Relaxed surfaces of Mg2Hg (Pnma)

Miller indices refer to the conventional cell with roughly a = 6.2 Å, b = 4.6 Å, c = 8.8 Å. A slab's termination, or an adsorbate's site, needn't be the most stable one. Unless it was free, the lattice is the bulk crystal's, which may come from another functional.

A (210) slab (20 Hg and 40 Mg atoms), relaxed in PBEsol:
60
Lattice="8.8324 0 0 0 11.0441 0 0 0 25.4518" pbc="T T F"
Mg 2.618 2.474 7.224
Hg 3.37 5.279 7.209
Mg 1.798 7.996 7.224
Hg 1.047 10.801 7.209
Mg 0.537 5.072 7.344
Mg 3.879 10.594 7.344
Mg 8.3 2.056 7.777
Mg 6.184 4.673 7.822
Mg 4.948 7.578 7.777
Mg 7.065 10.195 7.822
Hg 5.487 1.814 7.955
Hg 7.761 7.336 7.955
Hg 1.069 3.547 9.735
Hg 3.347 9.069 9.735
Mg 1.838 0.762 9.834
Mg 2.578 6.284 9.834
Mg 3.938 3.415 9.871
Mg 0.478 8.937 9.871
Mg 4.928 0.331 10.395
Mg 8.32 5.853 10.395
Mg 7.015 3.016 10.503
Mg 6.233 8.538 10.503
Hg 7.768 0.191 10.559
Hg 5.481 5.713 10.559
Hg 3.344 1.877 12.276
Hg 1.073 7.399 12.276
Mg 1.814 4.576 12.376
Mg 2.603 10.098 12.376
Mg 0.49 1.728 12.483
Mg 3.927 7.25 12.483
Mg 4.906 4.176 12.969
Mg 8.343 9.698 12.969
Mg 6.23 1.328 13.076
Mg 7.019 6.85 13.076
Hg 7.76 4.028 13.175
Hg 5.489 9.55 13.175
Hg 1.065 0.192 14.893
Mg 2.599 2.888 14.948
Hg 3.351 5.714 14.893
Mg 1.817 8.41 14.948
Mg 3.904 0.051 15.056
Mg 0.512 5.573 15.056
Mg 8.354 2.49 15.58
Mg 6.254 5.143 15.618
Mg 4.894 8.012 15.58
Mg 6.994 10.665 15.618
Hg 5.485 2.357 15.716
Hg 7.763 7.879 15.716
Hg 1.071 4.09 17.497
Hg 3.345 9.612 17.497
Mg 1.768 1.232 17.63
Mg 2.648 6.754 17.63
Mg 3.884 3.848 17.675
Mg 0.532 9.37 17.675
Mg 4.953 0.833 18.107
Mg 8.296 6.355 18.107
Hg 7.786 0.626 18.242
Mg 7.034 3.431 18.228
Hg 5.463 6.148 18.242
Mg 6.214 8.953 18.228

A (100) slab (8 Hg and 16 Mg atoms), relaxed in PBEsol:
24
Lattice="4.5861 0 0 0 8.8324 0 0 0 26.0311" pbc="T T F"
Mg 1.147 5.958 7.459
Mg 1.147 0.306 7.81
Hg 1.147 3.086 8.252
Hg 3.44 7.532 8.408
Mg 3.44 4.673 8.949
Mg 3.44 1.581 9.449
Mg 1.147 7.078 10.32
Mg 1.147 3.956 11.051
Hg 1.147 1.11 11.247
Hg 3.44 5.54 11.71
Mg 3.44 8.366 11.971
Mg 3.44 2.596 12.621
Mg 1.147 6.236 13.41
Mg 1.147 0.467 14.06
Hg 1.147 3.292 14.321
Hg 3.44 7.722 14.785
Mg 3.44 4.876 14.981
Mg 3.44 1.755 15.711
Mg 1.147 7.251 16.583
Mg 1.147 4.159 17.082
Hg 1.147 1.3 17.623
Hg 3.44 5.747 17.779
Mg 3.44 8.527 18.221
Mg 3.44 2.875 18.572

A (013) slab (20 Hg and 40 Mg atoms), relaxed in PBEsol:
60
Lattice="6.1516 0 0 0 16.3495 0 0 0 24.8535" pbc="T T F"
Mg 1.946 5.123 7.212
Mg 0.258 7.951 7.239
Mg 1.13 13.298 7.212
Mg 2.818 16.126 7.239
Hg 1.324 2.357 7.285
Hg 1.752 10.532 7.285
Mg 4.325 2.724 7.402
Mg 4.903 10.899 7.402
Hg 4.831 5.531 7.572
Mg 3.326 8.128 7.641
Hg 4.396 13.706 7.572
Mg 5.901 16.303 7.641
Mg 0.252 3.997 9.623
Mg 2.824 12.172 9.623
Hg 1.768 6.68 9.695
Hg 1.307 14.855 9.695
Mg 1.971 1.29 9.856
Mg 1.104 9.465 9.856
Hg 4.855 1.577 10.094
Mg 5.019 6.958 10.09
Hg 4.373 9.751 10.094
Mg 4.208 15.133 10.09
Mg 3.33 4.259 10.157
Mg 5.897 12.434 10.157
Mg 0.244 0.062 12.145
Mg 2.831 8.237 12.145
Hg 1.769 2.83 12.23
Hg 1.307 11.005 12.23
Mg 1.118 5.584 12.284
Mg 1.957 13.759 12.284
Mg 5.033 3.047 12.569
Hg 4.383 5.801 12.624
Mg 4.194 11.221 12.569
Hg 4.845 13.976 12.624
Mg 3.32 0.394 12.709
Mg 5.907 8.569 12.709
Mg 2.821 4.372 14.696
Mg 0.255 12.547 14.696
Mg 1.133 1.673 14.764
Hg 1.297 7.054 14.759
Mg 1.943 9.848 14.764
Hg 1.779 15.229 14.759
Mg 4.18 7.341 14.997
Mg 5.047 15.516 14.997
Hg 4.383 1.951 15.159
Mg 5.9 4.634 15.231
Hg 4.844 10.125 15.159
Mg 3.327 12.809 15.231
Mg 2.825 0.502 17.213
Mg 0.251 8.677 17.213
Hg 1.32 3.099 17.282
Hg 1.755 11.274 17.282
Mg 1.827 5.906 17.451
Mg 1.249 14.081 17.451
Mg 5.894 0.679 17.615
Mg 4.205 3.507 17.642
Hg 4.828 6.274 17.568
Mg 3.333 8.854 17.615
Mg 5.022 11.682 17.642
Hg 4.4 14.449 17.568

A (101) slab (12 Hg and 24 Mg atoms), relaxed in PBEsol:
36
Lattice="4.5861 0 0 0 10.7635 0 0 0 28.5036" pbc="T T F"
Hg 1.147 8.841 7.371
Mg 3.44 0.016 7.547
Mg 3.44 3.366 7.962
Mg 1.147 5.842 7.975
Hg 1.147 1.713 8.317
Mg 3.44 7.903 8.632
Mg 1.147 10.113 9.942
Hg 3.44 5.421 9.954
Mg 3.44 1.377 10.439
Mg 1.147 3.778 10.36
Mg 1.147 7.028 10.898
Hg 3.44 9.138 11.251
Hg 1.147 1.602 12.209
Mg 3.44 3.721 12.514
Mg 3.44 6.935 13.041
Mg 1.147 9.392 13.059
Hg 1.147 5.278 13.41
Mg 3.44 0.713 13.656
Mg 1.147 2.802 14.848
Hg 3.44 9.001 15.093
Mg 3.44 4.887 15.445
Mg 1.147 7.344 15.463
Mg 1.147 10.559 15.99
Hg 3.44 1.913 16.295
Hg 1.147 5.142 17.252
Mg 3.44 7.251 17.606
Mg 1.147 2.138 18.065
Mg 3.44 10.501 18.144
Hg 1.147 8.858 18.549
Mg 3.44 4.166 18.561
Mg 1.147 6.376 19.871
Hg 3.44 1.802 20.187
Mg 1.147 0.15 20.542
Mg 3.44 8.437 20.528
Mg 1.147 3.5 20.957
Hg 3.44 5.439 21.133
